Relaxed surfaces of TiCoSi (Pnma)

Miller indices refer to the conventional cell with roughly a = 6.1 Å, b = 3.7 Å, c = 6.8 Å. A slab's termination, or an adsorbate's site, needn't be the most stable one. Unless it was free, the lattice is the bulk crystal's, which may come from another functional.

A (101) slab (8 Co, 8 Si and 8 Ti atoms), relaxed in RPBE:
24
Lattice="3.735 0 0 0 9.28 0 0 0 22.4469" pbc="T T F"
Si 0.934 6.743 7.308
Ti 2.801 8.704 7.638
Ti 0.934 4.007 7.69
Co 2.801 2.331 8.148
Si 0.934 1.151 8.275
Co 2.801 6.263 8.478
Co 0.934 8.157 9.182
Si 2.801 4.144 9.486
Co 0.934 2.857 9.951
Ti 2.801 0.93 10.324
Ti 0.934 5.7 10.411
Si 2.801 7.58 10.44
Si 0.934 1.7 12.007
Ti 2.801 3.58 12.036
Ti 0.934 8.35 12.123
Co 2.801 6.423 12.496
Si 0.934 5.135 12.961
Co 2.801 1.123 13.265
Co 0.934 3.017 13.969
Si 2.801 8.129 14.172
Co 0.934 6.949 14.299
Ti 0.934 0.576 14.809
Ti 2.801 5.273 14.757
Si 2.801 2.537 15.139

A (101) slab with N added as an adsorbate (16 Co, 1 N, 16 Si and 16 Ti atoms), relaxed in RPBE with the first 24 atoms held:
49
Lattice="7.47 0 0 0 9.28 0 0 0 22.4469" pbc="T T F"
Si 0.934 6.743 6.058
Si 4.669 6.743 6.058
Ti 0.934 4.007 6.44
Ti 4.669 4.007 6.44
Ti 2.801 8.704 6.388
Ti 6.536 8.704 6.388
Co 2.801 2.331 6.898
Co 6.536 2.331 6.898
Si 0.934 1.151 7.025
Si 4.669 1.151 7.025
Co 2.801 6.263 7.228
Co 6.536 6.263 7.228
Co 0.934 8.157 7.932
Co 4.669 8.157 7.932
Si 2.801 4.144 8.236
Si 6.536 4.144 8.236
Co 0.934 2.857 8.701
Co 4.669 2.857 8.701
Ti 2.801 0.93 9.074
Ti 6.536 0.93 9.074
Ti 0.934 5.7 9.161
Ti 4.669 5.7 9.161
Si 2.801 7.58 9.19
Si 6.536 7.58 9.19
Si 0.934 1.725 10.748
Si 4.669 1.697 10.743
Ti 2.834 3.591 10.791
Ti 6.504 3.591 10.791
Ti 0.934 8.374 10.833
Ti 4.669 8.352 10.848
Co 2.806 6.402 11.251
Co 6.532 6.402 11.251
Si 0.934 5.162 11.617
Si 4.669 5.168 11.921
Co 2.8 1.119 11.985
Co 6.538 1.119 11.985
Co 0.934 3.021 12.723
Co 4.669 2.973 12.716
Si 2.803 8.163 12.794
Si 6.535 8.163 12.794
Co 0.934 7.034 13.076
Co 4.669 7.079 13.085
Ti 0.934 0.574 13.528
Ti 4.669 0.554 13.551
Ti 2.494 5.106 13.686
Ti 6.844 5.106 13.686
Si 2.808 2.454 13.9
Si 6.53 2.454 13.9
N 0.934 5.73 14.526

A (101) slab with N added as an adsorbate (16 Co, 1 N, 16 Si and 16 Ti atoms), relaxed in RPBE with the first 24 atoms held:
49
Lattice="7.47 0 0 0 9.28 0 0 0 22.4469" pbc="T T F"
Si 0.934 6.743 6.058
Si 4.669 6.743 6.058
Ti 0.934 4.007 6.44
Ti 4.669 4.007 6.44
Ti 2.801 8.704 6.388
Ti 6.536 8.704 6.388
Co 2.801 2.331 6.898
Co 6.536 2.331 6.898
Si 0.934 1.151 7.025
Si 4.669 1.151 7.025
Co 2.801 6.263 7.228
Co 6.536 6.263 7.228
Co 0.934 8.157 7.932
Co 4.669 8.157 7.932
Si 2.801 4.144 8.236
Si 6.536 4.144 8.236
Co 0.934 2.857 8.701
Co 4.669 2.857 8.701
Ti 2.801 0.93 9.074
Ti 6.536 0.93 9.074
Ti 0.934 5.7 9.161
Ti 4.669 5.7 9.161
Si 2.801 7.58 9.19
Si 6.536 7.58 9.19
Si 0.903 1.699 10.774
Si 4.7 1.699 10.773
Ti 2.801 3.574 10.755
Ti 6.537 3.592 10.796
Ti 0.868 8.358 10.875
Ti 4.734 8.358 10.875
Co 2.801 6.385 11.208
Co 6.536 6.426 11.263
Si 0.932 5.132 11.728
Si 4.671 5.132 11.728
Co 2.801 1.117 11.903
Co 6.536 1.108 12.073
Co 0.975 3.003 12.698
Co 4.628 3.002 12.698
Si 2.801 8.097 12.733
Co 0.928 6.97 13.046
Co 4.675 6.97 13.045
Si 6.536 8.219 12.998
Ti 2.801 5.271 13.518
Ti 6.536 5.34 13.544
Ti 1.238 0.604 13.764
Ti 4.365 0.604 13.763
Si 6.537 2.624 13.776
Si 2.801 2.697 13.985
N 2.802 1.106 14.851

A (101) slab (16 Co, 16 Si and 16 Ti atoms), relaxed in RPBE with the first 24 atoms held:
48
Lattice="7.47 0 0 0 9.28 0 0 0 22.4469" pbc="T T F"
Si 0.934 6.743 6.058
Si 4.669 6.743 6.058
Ti 0.934 4.007 6.44
Ti 4.669 4.007 6.44
Ti 2.801 8.704 6.388
Ti 6.536 8.704 6.388
Co 2.801 2.331 6.898
Co 6.536 2.331 6.898
Si 0.934 1.151 7.025
Si 4.669 1.151 7.025
Co 2.801 6.263 7.228
Co 6.536 6.263 7.228
Co 0.934 8.157 7.932
Co 4.669 8.157 7.932
Si 2.801 4.144 8.236
Si 6.536 4.144 8.236
Co 0.934 2.857 8.701
Co 4.669 2.857 8.701
Ti 2.801 0.93 9.074
Ti 6.536 0.93 9.074
Ti 0.934 5.7 9.161
Ti 4.669 5.7 9.161
Si 2.801 7.58 9.19
Si 6.536 7.58 9.19
Si 0.934 1.701 10.757
Si 4.669 1.699 10.757
Ti 2.803 3.581 10.788
Ti 6.535 3.581 10.788
Ti 4.669 8.349 10.871
Ti 0.934 8.351 10.871
Co 2.801 6.423 11.246
Co 6.537 6.423 11.246
Si 0.934 5.137 11.71
Si 4.669 5.139 11.713
Co 2.801 1.123 12.015
Co 6.537 1.123 12.015
Co 0.934 3.018 12.721
Co 4.669 3.017 12.719
Si 2.801 8.131 12.921
Si 6.537 8.131 12.921
Co 0.934 6.95 13.049
Co 4.669 6.953 13.049
Ti 2.8 5.274 13.506
Ti 6.538 5.274 13.506
Ti 0.934 0.578 13.557
Ti 4.669 0.58 13.559
Si 2.801 2.538 13.89
Si 6.536 2.538 13.89
